Relaxed crystal structures

NaCa2ScO4 (Cmmm), relaxed in r2SCAN+rVV10:
{"group": "Cmmm", "cell": {"a": 9.322, "b": 6.667, "c": 3.26}, "sites": [["Sc", "2a", 0, 0, 0], ["Na", "2b", 0.5, 0, 0], ["Ca", "4f", 0.25, 0.25, 0.5], ["O", "4g", 0.2298, 0, 0], ["O", "4j", 0, 0.2157, 0.5]]}

NaCa2ScO4 (Cm), relaxed in r2SCAN+rVV10:
{"group": "Cm", "cell": {"a": 10.978, "b": 3.265, "c": 5.702, "beta": 101.05}, "sites": [["Sc", "2a", 0, 0, 0], ["Na", "2a", 0.7449, 0, 0.2422], ["Ca", "2a", 0.4899, 0, 0.4857], ["Ca", "2a", 0.2443, 0, 0.7408], ["O", "2a", 0.3916, 0, 0.0926], ["O", "2a", 0.609, 0, 0.8723], ["O", "2a", 0.1079, 0, 0.3477], ["O", "2a", 0.8771, 0, 0.6492]]}

KCa2YO4 (Cmmm), relaxed in r2SCAN+rVV10:
{"group": "Cmmm", "cell": {"a": 9.794, "b": 7.004, "c": 3.422}, "sites": [["Y", "2a", 0, 0, 0], ["K", "2b", 0.5, 0, 0], ["Ca", "4f", 0.25, 0.25, 0.5], ["O", "4g", 0.2329, 0, 0], ["O", "4j", 0, 0.214, 0.5]]}

KCa2ScO4 (Cmmm), relaxed in r2SCAN+rVV10:
{"group": "Cmmm", "cell": {"a": 9.526, "b": 6.917, "c": 3.283}, "sites": [["Sc", "2a", 0, 0, 0], ["K", "2b", 0.5, 0, 0], ["Ca", "4f", 0.25, 0.25, 0.5], ["O", "4g", 0.226, 0, 0], ["O", "4j", 0, 0.2035, 0.5]]}

NaCa2YO4 (Pmmm), relaxed in r2SCAN+rVV10:
{"group": "Pmmm", "cell": {"a": 4.68, "b": 6.847, "c": 3.391}, "sites": [["Y", "1a", 0, 0, 0], ["Na", "1e", 0, 0.5, 0], ["Ca", "2p", 0.5, 0.2671, 0.5], ["O", "1b", 0.5, 0, 0], ["O", "1f", 0.5, 0.5, 0], ["O", "2n", 0, 0.2197, 0.5]]}

RbCa2ScO4 (Cmmm), relaxed in r2SCAN+rVV10:
{"group": "Cmmm", "cell": {"a": 9.665, "b": 7.059, "c": 3.3}, "sites": [["Sc", "2a", 0, 0, 0], ["Rb", "2b", 0.5, 0, 0], ["Ca", "4f", 0.25, 0.25, 0.5], ["O", "4g", 0.2232, 0, 0], ["O", "4j", 0, 0.197, 0.5]]}

KCa2YO4 (Cm), relaxed in r2SCAN+rVV10:
{"group": "Cm", "cell": {"a": 11.536, "b": 3.423, "c": 6.009, "beta": 101.02}, "sites": [["Y", "2a", 0, 0, 0], ["K", "2a", 0.7503, 0, 0.2531], ["Ca", "2a", 0.4916, 0, 0.4944], ["Ca", "2a", 0.2448, 0, 0.742], ["O", "2a", 0.3933, 0, 0.0939], ["O", "2a", 0.6116, 0, 0.858], ["O", "2a", 0.0982, 0, 0.376], ["O", "2a", 0.8741, 0, 0.6591]]}
